Relaxed point defects in HfZrO4 (P21/c)

Each is one defect in a periodic cell, named by the atoms that it adds and removes. Nearby atoms may have rearranged, and its site needn't be the most stable one. Unless it was free, the lattice is the bulk crystal's, which may come from another functional.

Hf in place of one O atom (Hf13O47Zr12, charge +3, atomic moments summing to 0.8 μB), loosely relaxed in r2SCAN+rVV10:
72
Lattice="0 -9.6801 0 8.0549 -4.8401 -5.3653 9.4102 0 5.3962" pbc="T T T"
Hf 8.004 -9.691 -5.317
O 6.846 -11.206 -4.474
O 8.147 -13.625 -3.502
O 11.079 -12.989 -3.467
O 5.295 -8.161 -3.452
O 11.075 -8.092 -3.457
O 8.132 -8.849 -3.312
Zr 10.324 -9.86 -2.942
Hf 6.869 -12.331 -2.697
Hf 6.902 -7.07 -2.717
Zr 9.903 -4.856 -2.708
Hf 12.802 -12.16 -2.634
Hf 12.786 -7.242 -2.63
O 2.874 -11.228 -1.911
O 8.63 -6.319 -1.893
O 5.975 -10.515 -1.806
O 11.582 -5.751 -1.85
O 5.705 -5.718 -1.846
O 11.699 -10.66 -1.741
Hf 7.978 -9.739 -1.444
O 9.792 -8.882 -0.87
O 15.795 -13.605 -0.839
O 12.882 -13.057 -0.787
O 4.081 -8.811 -0.833
O 12.773 -8.163 -0.78
O 6.946 -8.081 -0.754
O 9.967 -3.98 -0.773
O 7.015 -3.412 -0.807
O 1.171 -3.339 -0.777
O 15.729 -8.808 -0.692
O 4.112 -3.928 -0.748
Zr 14.58 -12.093 0.005
Zr 2.905 -7.312 -0.048
Zr 14.503 -7.273 0.04
Zr 8.782 -7.056 0.04
Hf 11.714 -4.846 0.012
Zr 2.875 -2.404 -0.013
Hf 11.563 -9.683 0.093
Hf 5.76 -4.838 0.065
Zr 8.719 -2.674 0.098
Hf 5.611 -9.63 0.157
O 7.551 -10.489 0.565
O 1.683 -5.785 0.668
O 13.298 -10.582 0.774
O 16.254 -6.312 0.822
O 7.532 -5.673 0.828
O 1.7 -0.878 0.772
O 10.379 -11.191 0.852
O 4.553 -6.301 0.894
O 10.486 -6.332 0.857
O 13.348 -5.747 0.858
O 4.598 -1.488 0.855
O 8.857 -8.173 1.835
O 5.933 -8.786 1.94
O 11.769 -8.763 1.93
O 5.888 -3.904 1.896
O 11.679 -3.924 1.877
O 14.554 -3.307 1.922
O 8.79 -3.288 2.042
Zr 13.5 -9.713 2.638
Zr 7.705 -9.718 2.662
Hf 10.5 -7.269 2.733
Hf 10.55 -2.416 2.721
Zr 7.577 -4.832 2.786
Zr 13.341 -4.825 2.757
O 6.407 -6.379 3.485
O 12.199 -6.37 3.498
O 6.444 -1.535 3.478
O 9.371 -0.912 3.524
O 9.295 -5.785 3.588
O 10.606 -8.198 4.568
Hf 9.414 -9.674 5.361

Hf in place of one O atom (Hf13O47Zr12, charge +1, atomic moments summing to 0.7 μB), loosely relaxed in r2SCAN+rVV10:
72
Lattice="0 -9.6801 0 8.0549 -4.8401 -5.3653 9.4102 0 5.3962" pbc="T T T"
Hf 8.006 -9.676 -5.293
O 6.832 -11.198 -4.528
O 8.163 -13.613 -3.513
O 11.071 -12.965 -3.464
O 5.28 -8.171 -3.456
O 11.062 -8.12 -3.451
O 8.133 -8.817 -3.322
Zr 10.201 -9.901 -2.864
Hf 6.912 -12.274 -2.702
Hf 12.768 -7.272 -2.652
Hf 6.917 -7.131 -2.708
Zr 9.905 -4.856 -2.705
O 2.866 -11.238 -1.901
O 8.629 -6.316 -1.896
O 11.582 -5.764 -1.851
O 5.717 -5.707 -1.88
O 5.892 -10.543 -1.814
O 11.703 -10.653 -1.749
Hf 7.93 -9.812 -1.365
O 9.843 -8.825 -0.861
O 15.784 -13.616 -0.818
O 12.871 -13.061 -0.801
O 4.041 -8.816 -0.83
O 12.789 -8.166 -0.78
O 9.995 -3.968 -0.794
O 7.038 -3.417 -0.832
O 1.178 -3.343 -0.764
O 15.744 -8.787 -0.704
O 6.878 -8.015 -0.735
O 4.129 -3.939 -0.745
Zr 2.905 -7.29 -0.05
Zr 14.563 -12.103 0.011
Zr 14.512 -7.274 0.037
Zr 8.762 -7.149 0.012
Hf 5.812 -4.856 0.038
Hf 11.694 -4.855 0.014
Zr 8.756 -2.6 0.044
Zr 2.893 -2.423 0.013
Hf 11.562 -9.671 0.081
Hf 5.637 -9.585 0.128
O 7.523 -10.516 0.656
O 1.689 -5.775 0.658
O 13.302 -10.578 0.772
O 4.62 -6.355 0.84
O 16.253 -6.312 0.831
O 7.556 -5.674 0.833
O 13.349 -5.747 0.849
O 1.703 -0.879 0.77
O 10.431 -11.175 0.896
O 10.467 -6.325 0.855
O 4.598 -1.479 0.86
O 11.764 -8.749 1.923
O 8.852 -8.182 1.862
O 5.889 -3.919 1.882
O 11.683 -3.928 1.878
O 14.552 -3.289 1.918
O 5.925 -8.78 1.96
O 8.796 -3.277 2.039
Zr 7.681 -9.74 2.667
Zr 13.487 -9.736 2.655
Hf 4.753 -7.293 2.722
Hf 10.503 -7.254 2.719
Zr 13.375 -4.812 2.748
Hf 10.537 -2.433 2.732
Zr 7.613 -4.827 2.757
O 6.415 -6.365 3.488
O 12.208 -6.359 3.488
O 6.426 -1.543 3.48
O 9.361 -0.925 3.541
O 9.313 -5.771 3.583
O 10.602 -8.193 4.56
Hf 9.412 -9.671 5.366

Hf in place of one O atom (Hf13O47Zr12, charge +5, atomic moments summing to 0.5 μB), loosely relaxed in r2SCAN+rVV10:
72
Lattice="0 -9.6801 0 8.0549 -4.8401 -5.3653 9.4102 0 5.3962" pbc="T T T"
Hf 8.011 -9.712 -5.318
O 6.819 -11.206 -4.438
O 8.144 -13.596 -3.48
O 11.122 -13.06 -3.504
O 11.149 -8.119 -3.493
O 5.341 -8.163 -3.445
O 8.238 -8.934 -3.303
Zr 10.521 -9.869 -3.067
Hf 6.77 -12.363 -2.715
Hf 6.878 -6.999 -2.714
Zr 9.889 -4.853 -2.69
Hf 12.789 -12.205 -2.626
Hf 12.811 -7.195 -2.593
O 2.875 -11.189 -1.905
O 8.634 -6.34 -1.893
O 6.045 -10.53 -1.801
O 11.56 -5.755 -1.834
O 5.695 -5.719 -1.785
O 11.653 -10.759 -1.698
Hf 7.985 -9.677 -1.474
O 9.812 -9.005 -0.998
O 15.823 -13.564 -0.866
O 12.907 -13.083 -0.798
O 4.152 -8.778 -0.846
O 12.776 -8.187 -0.799
O 6.998 -8.126 -0.796
O 4.118 -3.866 -0.794
O 9.947 -3.943 -0.771
O 1.19 -3.356 -0.77
O 7.013 -3.357 -0.794
O 15.728 -8.823 -0.683
Zr 2.884 -7.352 -0.053
Zr 14.578 -12.066 -0.019
Zr 14.503 -7.274 0.047
Hf 11.708 -4.83 0.021
Zr 2.86 -2.361 -0.03
Hf 11.555 -9.704 0.077
Zr 8.767 -6.982 0.066
Hf 5.715 -4.756 0.094
Hf 5.592 -9.691 0.171
Zr 8.707 -2.688 0.202
O 7.577 -10.499 0.493
O 1.62 -5.884 0.709
O 13.291 -10.589 0.777
O 16.236 -6.288 0.826
O 7.47 -5.679 0.82
O 1.678 -0.886 0.794
O 10.343 -11.186 0.873
O 10.472 -6.31 0.866
O 13.315 -5.781 0.867
O 4.586 -1.495 0.87
O 4.329 -6.075 1.044
O 8.883 -8.19 1.779
O 5.972 -8.754 1.88
O 11.782 -8.752 1.908
O 11.692 -3.905 1.88
O 5.936 -3.838 1.906
O 14.561 -3.382 1.868
O 8.833 -3.351 2.051
Zr 13.481 -9.666 2.616
Zr 7.725 -9.68 2.685
Hf 10.493 -7.27 2.732
Hf 10.568 -2.4 2.735
Zr 13.301 -4.853 2.759
Zr 7.552 -4.845 2.818
O 6.38 -6.385 3.463
O 12.186 -6.38 3.515
O 6.453 -1.5 3.496
O 9.361 -0.921 3.537
O 9.272 -5.819 3.602
O 10.625 -8.229 4.551
Hf 9.409 -9.662 5.372

Hf in place of one O atom (Hf13O47Zr12, charge -1, atomic moments summing to 0.7 μB), loosely relaxed in r2SCAN+rVV10:
72
Lattice="0 -9.6801 0 8.0549 -4.8401 -5.3653 9.4102 0 5.3962" pbc="T T T"
O 6.964 -11.17 -4.469
O 6.798 -6.315 -4.512
Hf 8.922 -12.187 -3.932
O 10.971 -12.928 -3.453
O 8.146 -8.674 -3.546
O 5.243 -8.189 -3.473
O 11.102 -8.104 -3.45
Zr 9.85 -9.579 -2.674
Hf 6.901 -7.272 -2.652
Hf 12.748 -12.173 -2.602
Zr 9.777 -4.881 -2.637
Hf 6.678 -12.284 -2.503
O 8.507 -11.063 -1.999
O 5.711 -10.594 -1.864
O 8.564 -6.359 -1.855
O 11.516 -10.641 -1.845
O 5.709 -5.773 -1.826
O 11.682 -5.739 -1.845
O 15.751 -13.633 -0.856
O 4.146 -8.777 -0.807
O 15.766 -8.764 -0.779
O 9.995 -8.726 -0.763
O 7.029 -8.2 -0.806
O 12.839 -8.193 -0.826
O 4.095 -3.996 -0.763
O 12.897 -13.034 -0.743
O 1.154 -8.104 -0.678
O 6.946 -3.344 -0.656
O 9.997 -4.039 -0.63
Zr 8.802 -12.145 -0.192
Zr 3.095 -7.142 -0.09
Zr 14.682 -12.088 -0.024
Hf 5.843 -9.695 0.006
Hf 11.668 -9.701 -0.003
Zr 14.518 -7.294 0.033
Zr 8.75 -7.247 0.027
Hf 11.694 -4.896 0.004
Hf 17.426 -4.934 0.044
Zr 2.875 -2.412 -0.003
Hf 5.794 -4.863 0.066
O 7.53 -10.605 0.74
O 1.836 -5.514 0.661
O 10.452 -11.181 0.76
O 13.39 -10.562 0.785
O 7.518 -5.749 0.811
O 4.623 -1.503 0.784
O 1.619 -1.033 0.788
O 4.707 -6.35 0.927
O 10.457 -6.366 0.897
O 13.348 -5.803 0.852
O 5.87 -8.806 1.883
O 11.689 -8.8 1.906
O 8.802 -8.176 1.893
O 5.902 -3.924 1.903
O 11.727 -3.926 1.875
O 14.539 -3.362 1.861
O 8.823 -3.309 1.865
Zr 7.656 -9.764 2.647
Hf 10.523 -2.421 2.616
Zr 13.422 -9.705 2.702
Hf 10.473 -7.323 2.742
Zr 13.382 -4.853 2.718
Zr 7.637 -4.806 2.67
Hf 4.728 -2.377 2.669
O 9.395 -10.57 3.438
O 12.179 -6.381 3.404
O 12.242 -11.227 3.473
O 6.369 -6.344 3.476
O 6.452 -1.551 3.502
O 9.291 -5.799 3.556
O 10.577 -3.307 4.49
Hf 9.416 -4.748 5.364

Hf in place of one O atom (Hf13O47Zr12, charge -3, atomic moments summing to 0.8 μB), loosely relaxed in r2SCAN+rVV10:
72
Lattice="0 -9.6801 0 8.0549 -4.8401 -5.3653 9.4102 0 5.3962" pbc="T T T"
Hf 8.002 -9.672 -5.247
O 7.972 -13.653 -3.659
O 5.264 -8.18 -3.459
O 11.082 -8.217 -3.479
O 11.029 -12.867 -3.42
O 8.174 -8.701 -3.396
O 5.173 -3.26 -3.425
Zr 10.099 -10.057 -2.809
Hf 6.915 -7.142 -2.69
Hf 7.117 -12.157 -2.64
Hf 12.684 -7.279 -2.64
Zr 4.012 -4.755 -2.639
Zr 9.705 -4.569 -2.573
O 2.861 -11.262 -1.898
O 8.57 -6.238 -1.863
O 11.539 -5.759 -1.887
O 5.713 -5.686 -1.873
O 5.91 -10.465 -1.847
O 11.78 -10.646 -1.734
Hf 7.963 -9.708 -1.403
O 9.911 -8.729 -0.893
O 15.799 -13.652 -0.827
O 12.884 -13.096 -0.814
O 4.02 -8.848 -0.823
O 12.781 -8.139 -0.754
O 1.155 -3.336 -0.77
O 6.887 -3.336 -0.761
O 15.748 -8.786 -0.724
O 6.803 -7.958 -0.715
O 4.065 -3.98 -0.71
O 10.048 -4.037 -0.565
Zr 8.782 -12.178 -0.153
Zr 2.951 -7.262 -0.06
Zr 14.529 -7.292 0.036
Zr 8.743 -7.182 -0.005
Hf 11.738 -4.958 -0.031
Zr 14.594 -12.175 0.064
Hf 11.523 -9.68 0.052
Hf 5.643 -9.596 0.116
Hf 5.813 -4.808 0.053
Zr 2.83 -2.419 0.062
O 7.561 -10.447 0.646
O 1.668 -5.809 0.602
O 16.214 -11.167 0.804
O 13.315 -10.594 0.757
O 4.66 -6.396 0.826
O 16.265 -6.36 0.797
O 7.532 -5.68 0.844
O 4.61 -1.513 0.847
O 1.716 -0.871 0.826
O 10.494 -11.164 0.935
O 10.513 -6.39 0.858
O 13.425 -5.749 0.878
O 11.773 -8.767 1.925
O 8.845 -8.18 1.892
O 5.862 -3.952 1.942
O 11.711 -3.957 1.867
O 5.903 -8.805 1.959
O 8.8 -3.326 1.993
Zr 13.478 -9.791 2.641
Zr 7.671 -9.765 2.656
Hf 4.798 -7.267 2.732
Hf 10.517 -7.264 2.718
Zr 7.642 -4.828 2.731
Hf 10.509 -2.513 2.675
O 6.463 -6.403 3.51
O 12.228 -6.37 3.474
O 6.401 -1.55 3.47
O 9.34 -0.978 3.483
O 9.349 -5.766 3.57
O 10.635 -8.23 4.549
Hf 9.473 -0.073 5.338

Zr in place of one O atom (Hf12O47Zr13, charge +2), loosely relaxed in r2SCAN+rVV10:
72
Lattice="0 -9.6801 0 8.0549 -4.8401 -5.3653 9.4102 0 5.3962" pbc="T T T"
Hf 8.018 -9.679 -5.309
O 6.857 -11.21 -4.476
O 8.143 -13.64 -3.505
O 11.068 -12.978 -3.461
O 5.285 -8.158 -3.443
O 11.061 -8.069 -3.448
O 8.117 -8.818 -3.343
Zr 10.25 -9.838 -2.886
Hf 6.865 -12.337 -2.699
Hf 6.913 -7.082 -2.721
Zr 9.91 -4.858 -2.715
Hf 12.798 -12.157 -2.639
O 2.87 -11.231 -1.912
O 8.643 -6.322 -1.907
O 5.713 -5.701 -1.872
O 11.593 -5.745 -1.851
O 5.895 -10.568 -1.84
O 11.697 -10.649 -1.761
Zr 7.923 -9.765 -1.402
O 15.793 -13.604 -0.829
O 12.879 -13.053 -0.785
O 4.063 -8.812 -0.832
O 9.837 -8.834 -0.844
O 12.782 -8.165 -0.789
O 9.969 -3.995 -0.774
O 7.018 -3.425 -0.815
O 1.18 -3.339 -0.779
O 15.733 -8.81 -0.687
O 6.905 -7.988 -0.718
O 4.12 -3.939 -0.739
Zr 14.583 -12.088 0.002
Zr 2.903 -7.307 -0.044
Zr 14.498 -7.283 0.041
Zr 8.785 -7.085 0.02
Hf 11.71 -4.852 0.015
Zr 2.9 -2.399 -0.001
Hf 11.564 -9.681 0.081
Hf 5.659 -9.593 0.116
Hf 5.78 -4.864 0.059
Zr 8.717 -2.69 0.098
O 7.557 -10.54 0.642
O 1.698 -5.77 0.681
O 10.389 -11.198 0.845
O 13.308 -10.579 0.772
O 16.25 -6.313 0.816
O 7.568 -5.642 0.827
O 4.614 -1.477 0.846
O 1.705 -0.872 0.761
O 4.604 -6.351 0.859
O 10.481 -6.321 0.868
O 13.344 -5.755 0.86
O 8.844 -8.168 1.844
O 11.753 -8.763 1.922
O 5.886 -3.916 1.889
O 11.686 -3.919 1.876
O 14.555 -3.322 1.904
O 5.925 -8.793 1.95
O 8.8 -3.294 2.055
Zr 13.491 -9.72 2.649
Zr 7.687 -9.726 2.661
Hf 10.495 -7.269 2.727
Hf 4.732 -2.401 2.712
Hf 10.553 -2.415 2.722
Zr 7.59 -4.837 2.782
Zr 13.345 -4.824 2.759
O 6.409 -6.379 3.479
O 12.197 -6.366 3.497
O 6.443 -1.541 3.488
O 9.372 -0.911 3.52
O 9.298 -5.787 3.591
O 10.602 -8.193 4.57
Hf 9.41 -9.676 5.356

Zr in place of one O atom (Hf12O47Zr13, charge +4), loosely relaxed in r2SCAN+rVV10:
72
Lattice="0 -9.6801 0 8.0549 -4.8401 -5.3653 9.4102 0 5.3962" pbc="T T T"
Hf 8.017 -9.707 -5.329
O 6.835 -11.202 -4.475
O 8.136 -13.615 -3.495
O 11.096 -13.009 -3.474
O 11.126 -8.153 -3.486
O 5.327 -8.166 -3.445
O 8.244 -8.899 -3.346
Zr 10.538 -9.953 -3.085
Hf 6.852 -12.307 -2.695
Hf 6.85 -7.001 -2.69
Zr 9.879 -4.829 -2.691
Hf 12.823 -12.204 -2.618
Hf 12.785 -7.213 -2.603
O 8.612 -6.33 -1.883
O 5.998 -10.522 -1.809
O 11.552 -5.758 -1.847
O 5.668 -5.726 -1.775
O 11.717 -10.733 -1.692
Zr 8.045 -9.622 -1.492
O 9.856 -8.941 -0.967
O 15.81 -13.592 -0.856
O 12.901 -13.089 -0.793
O 4.12 -8.816 -0.835
O 12.781 -8.169 -0.781
O 9.951 -3.982 -0.756
O 4.096 -3.884 -0.771
O 7.001 -3.386 -0.793
O 1.175 -3.347 -0.78
O 15.734 -8.806 -0.689
O 6.923 -8.1 -0.749
Zr 2.899 -7.361 -0.072
Zr 14.59 -12.094 0.008
Zr 14.502 -7.275 0.046
Hf 11.712 -4.85 0.013
Zr 2.846 -2.37 -0.021
Hf 5.618 -9.694 0.15
Hf 11.57 -9.695 0.086
Zr 8.75 -6.98 0.075
Hf 5.71 -4.757 0.1
Zr 8.717 -2.647 0.116
O 7.563 -10.496 0.546
O 1.647 -5.864 0.637
O 13.308 -10.593 0.776
O 16.236 -6.292 0.842
O 7.454 -5.69 0.835
O 1.682 -0.881 0.796
O 10.37 -11.181 0.867
O 10.474 -6.326 0.857
O 13.335 -5.76 0.87
O 4.58 -1.501 0.868
O 4.341 -6.1 1.04
O 8.874 -8.188 1.794
O 5.951 -8.78 1.896
O 11.787 -8.759 1.919
O 5.909 -3.861 1.921
O 11.677 -3.921 1.872
O 14.575 -3.336 1.917
O 8.797 -3.309 2.025
Zr 13.502 -9.71 2.626
Zr 7.715 -9.71 2.663
Hf 10.504 -7.277 2.724
Hf 10.544 -2.416 2.723
Zr 7.566 -4.825 2.809
Zr 13.313 -4.815 2.76
O 12.272 -11.21 3.486
O 6.411 -6.392 3.479
O 12.202 -6.383 3.497
O 6.436 -1.51 3.493
O 9.356 -0.925 3.536
O 9.291 -5.797 3.571
O 10.618 -8.226 4.551
Hf 9.403 -9.671 5.369

Zr in place of one O atom (Hf12O47Zr13, charge +6), loosely relaxed in r2SCAN+rVV10:
72
Lattice="0 -9.6801 0 8.0549 -4.8401 -5.3653 9.4102 0 5.3962" pbc="T T T"
O 7.156 -11.392 -4.453
O 6.814 -6.282 -4.455
Zr 9.128 -12.194 -4.14
O 10.92 -12.968 -3.554
O 8.069 -8.798 -3.462
O 5.372 -3.402 -3.5
O 10.966 -7.976 -3.403
Hf 12.662 -12.104 -2.583
Zr 9.851 -9.433 -2.567
Hf 6.866 -7.326 -2.629
Zr 10.146 -5.263 -2.596
Hf 6.608 -11.918 -2.47
O 8.648 -11.412 -2.208
O 11.441 -10.603 -1.87
O 8.579 -6.347 -1.9
O 5.556 -10.531 -1.781
O 11.727 -5.875 -1.672
O 5.402 -6.052 -1.596
O 9.996 -4.002 -0.945
O 7.073 -3.421 -0.936
O 15.839 -13.689 -0.786
O 4.116 -8.734 -0.79
O 15.752 -8.743 -0.779
O 12.88 -8.276 -0.832
O 7.028 -8.226 -0.79
O 4.145 -3.888 -0.787
O 12.872 -13.028 -0.742
O 9.957 -8.76 -0.707
O 1.102 -8.18 -0.646
Zr 3.581 -6.928 -0.377
Zr 14.593 -12.163 -0.049
Hf 11.683 -9.733 0.001
Zr 14.463 -7.258 0.049
Zr 8.802 -2.497 -0.019
Zr 2.954 -2.357 -0.046
Hf 5.79 -9.646 0.078
Zr 8.683 -7.249 0.079
Hf 5.885 -4.762 0.05
Hf 11.603 -4.828 0.123
O 7.478 -10.643 0.72
O 1.852 -5.687 0.689
O 10.47 -11.253 0.762
O 7.509 -5.728 0.793
O 13.313 -5.738 0.821
O 1.594 -0.8 0.826
O 13.389 -10.626 0.865
O 10.367 -6.278 0.935
O 4.549 -1.427 0.894
O 4.743 -6.186 1.034
O 6.001 -3.853 1.845
O 8.915 -3.439 1.788
O 11.624 -8.758 1.862
O 5.81 -8.745 1.893
O 14.624 -8.184 1.92
O 8.757 -8.145 1.938
O 11.814 -3.877 1.922
Zr 7.511 -9.675 2.635
Zr 13.48 -4.811 2.649
Hf 10.558 -2.464 2.619
Zr 13.288 -9.607 2.667
Hf 10.433 -7.264 2.738
Zr 7.634 -4.898 2.699
Hf 4.815 -2.477 2.697
O 9.241 -1.033 3.327
O 12.13 -6.275 3.359
O 12.124 -11.116 3.529
O 6.347 -6.365 3.502
O 6.408 -1.52 3.514
O 9.288 -5.775 3.639
O 10.561 -3.23 4.604
Hf 9.371 -0.345 5.111
Hf 9.358 -4.627 5.344

Zr in place of one O atom (Hf12O47Zr13, charge -2), loosely relaxed in r2SCAN+rVV10:
72
Lattice="0 -9.6801 0 8.0549 -4.8401 -5.3653 9.4102 0 5.3962" pbc="T T T"
Hf 8.02 -9.711 -5.246
O 8.17 -13.579 -3.528
O 11.069 -12.965 -3.451
O 8.166 -8.67 -3.468
O 5.243 -8.163 -3.455
O 11.07 -8.149 -3.469
O 5.171 -3.298 -3.443
Zr 10.103 -9.937 -2.814
Hf 7.02 -12.125 -2.661
Hf 6.914 -7.179 -2.684
Zr 4.011 -4.803 -2.656
Zr 9.866 -4.818 -2.672
Hf 12.739 -7.308 -2.642
O 5.825 -10.515 -1.927
O 8.589 -6.281 -1.87
O 11.554 -5.784 -1.851
O 5.689 -5.727 -1.874
O 11.77 -10.624 -1.798
Zr 7.963 -9.765 -1.401
O 7.038 -3.49 -0.853
O 15.776 -13.632 -0.776
O 12.854 -13.082 -0.821
O 4.045 -8.846 -0.8
O 9.967 -8.673 -0.849
O 12.822 -8.184 -0.775
O 10.001 -3.945 -0.785
O 1.193 -3.371 -0.77
O 15.764 -8.777 -0.697
O 6.804 -7.959 -0.709
O 4.116 -3.951 -0.741
Zr 8.767 -12.117 -0.063
Hf 11.513 -9.714 0.028
Zr 2.941 -7.284 -0.048
Zr 14.521 -7.287 0.043
Zr 8.721 -7.214 0.016
Hf 11.66 -4.865 0.022
Hf 5.846 -4.84 0.028
Zr 2.878 -2.443 0.021
Zr 14.53 -12.131 0.066
Hf 5.702 -9.644 0.085
O 1.73 -5.78 0.62
O 16.23 -11.227 0.766
O 13.307 -10.588 0.784
O 7.6 -10.493 0.761
O 4.637 -6.376 0.823
O 13.341 -5.744 0.834
O 4.635 -1.524 0.842
O 1.698 -0.893 0.798
O 10.44 -6.309 0.866
O 16.226 -6.287 0.851
O 7.523 -5.714 0.87
O 10.513 -11.191 0.96
O 5.91 -8.796 1.936
O 11.735 -8.735 1.882
O 8.843 -8.181 1.911
O 5.878 -3.936 1.9
O 11.689 -3.939 1.884
O 8.774 -3.302 2.02
Zr 7.645 -9.734 2.703
Zr 13.42 -9.736 2.665
Hf 4.779 -7.277 2.702
Hf 10.511 -7.249 2.711
Hf 10.479 -2.488 2.735
Zr 7.637 -4.833 2.751
O 12.237 -11.235 3.507
O 6.439 -6.393 3.512
O 12.229 -6.377 3.475
O 6.399 -1.544 3.486
O 9.34 -5.758 3.557
O 9.334 -0.954 3.567
O 10.613 -8.213 4.551
Hf 9.409 -9.672 5.389

Zr in place of one O atom (Hf12O47Zr13, charge -4), loosely relaxed in r2SCAN+rVV10:
72
Lattice="0 -9.6801 0 8.0549 -4.8401 -5.3653 9.4102 0 5.3962" pbc="T T T"
Hf 8.021 -9.705 -5.233
O 7.98 -13.63 -3.674
O 8.183 -8.623 -3.491
O 5.242 -8.158 -3.451
O 11.075 -8.172 -3.473
O 11.051 -12.917 -3.436
O 5.173 -3.284 -3.42
Zr 10.122 -9.99 -2.831
Hf 6.92 -7.158 -2.676
Hf 7.141 -12.133 -2.626
Hf 12.693 -7.269 -2.633
Zr 4.015 -4.768 -2.637
Zr 9.688 -4.55 -2.558
O 5.852 -10.471 -1.973
O 11.536 -5.767 -1.871
O 5.699 -5.7 -1.855
O 11.782 -10.649 -1.771
O 8.551 -6.217 -1.846
Zr 7.981 -9.69 -1.42
O 15.798 -13.645 -0.797
O 12.89 -13.11 -0.817
O 4.047 -8.868 -0.791
O 9.996 -8.659 -0.847
O 12.81 -8.162 -0.765
O 6.87 -3.359 -0.754
O 15.758 -8.789 -0.711
O 6.77 -7.938 -0.694
O 4.052 -3.978 -0.712
O 10.067 -3.998 -0.562
Zr 8.768 -12.149 -0.179
Zr 2.961 -7.296 -0.061
Hf 11.521 -9.715 0.034
Zr 14.532 -7.301 0.046
Zr 8.726 -7.204 -0.005
Hf 11.718 -4.953 -0.021
Zr 14.581 -12.174 0.089
Hf 5.732 -9.677 0.057
Hf 5.804 -4.806 0.062
Zr 2.826 -2.406 0.052
O 1.719 -5.798 0.596
O 7.644 -10.455 0.746
O 16.226 -11.197 0.767
O 13.326 -10.597 0.771
O 4.628 -6.378 0.843
O 16.243 -6.339 0.812
O 4.645 -1.548 0.824
O 1.705 -0.876 0.831
O 10.518 -11.186 0.939
O 10.486 -6.364 0.868
O 13.407 -5.757 0.876
O 7.508 -5.698 0.856
O 5.884 -8.817 1.919
O 11.746 -8.752 1.89
O 8.832 -8.159 1.914
O 11.712 -3.961 1.883
O 5.857 -3.953 1.956
O 8.783 -3.34 1.991
Zr 13.448 -9.771 2.659
Zr 7.641 -9.739 2.679
Hf 4.797 -7.294 2.721
Hf 10.515 -7.262 2.712
Zr 7.639 -4.837 2.739
Hf 10.48 -2.523 2.675
O 12.237 -11.245 3.502
O 6.46 -6.42 3.509
O 12.241 -6.392 3.473
O 6.388 -1.537 3.487
O 9.32 -0.985 3.494
O 9.353 -5.764 3.556
O 10.637 -8.242 4.54
O 10.579 -3.35 4.612
Hf 9.462 -0.074 5.348

Zr in place of one O atom (Hf12O47Zr13, charge +3, atomic moments summing to 0.7 μB), loosely relaxed in r2SCAN+rVV10:
72
Lattice="0 -9.6801 0 8.0549 -4.8401 -5.3653 9.4102 0 5.3962" pbc="T T T"
Hf 8.012 -9.691 -5.32
O 6.852 -11.208 -4.466
O 8.14 -13.628 -3.499
O 11.078 -12.995 -3.466
O 11.09 -8.088 -3.466
O 5.299 -8.162 -3.446
O 8.15 -8.829 -3.344
Zr 10.354 -9.846 -2.955
Hf 6.85 -12.342 -2.694
Hf 6.899 -7.062 -2.716
Zr 9.897 -4.853 -2.703
Hf 12.801 -12.171 -2.632
Hf 12.796 -7.228 -2.631
O 8.628 -6.322 -1.891
O 5.948 -10.539 -1.81
O 11.579 -5.751 -1.849
O 5.702 -5.713 -1.845
O 11.703 -10.664 -1.744
Zr 7.992 -9.732 -1.462
O 9.827 -8.867 -0.881
O 15.797 -13.601 -0.841
O 12.884 -13.058 -0.784
O 4.08 -8.814 -0.831
O 12.779 -8.165 -0.787
O 9.962 -3.982 -0.769
O 7.01 -3.416 -0.805
O 1.179 -3.341 -0.782
O 15.73 -8.812 -0.687
O 6.925 -8.066 -0.74
O 4.112 -3.923 -0.75
Zr 14.587 -12.089 0.002
Zr 2.903 -7.321 -0.045
Zr 14.499 -7.279 0.045
Zr 8.779 -7.051 0.043
Hf 11.712 -4.845 0.013
Zr 2.88 -2.389 -0.021
Hf 11.566 -9.685 0.092
Hf 5.625 -9.63 0.147
Hf 5.754 -4.839 0.069
Zr 8.707 -2.684 0.109
O 7.547 -10.511 0.586
O 1.687 -5.787 0.674
O 10.376 -11.193 0.847
O 13.306 -10.579 0.773
O 16.246 -6.308 0.823
O 7.532 -5.668 0.829
O 1.696 -0.88 0.775
O 4.54 -6.291 0.905
O 10.482 -6.328 0.861
O 13.34 -5.755 0.862
O 4.598 -1.481 0.855
O 8.858 -8.177 1.829
O 5.932 -8.792 1.939
O 11.769 -8.762 1.927
O 5.891 -3.898 1.895
O 11.677 -3.925 1.877
O 14.547 -3.317 1.911
O 8.79 -3.291 2.052
Zr 13.502 -9.714 2.639
Zr 7.706 -9.72 2.661
Hf 10.499 -7.272 2.732
Hf 10.549 -2.415 2.719
Zr 7.574 -4.832 2.791
Zr 13.333 -4.828 2.758
O 12.281 -11.223 3.48
O 6.405 -6.381 3.48
O 12.197 -6.373 3.502
O 6.448 -1.532 3.488
O 9.372 -0.911 3.525
O 9.293 -5.789 3.585
O 10.604 -8.199 4.569
Hf 9.41 -9.674 5.363
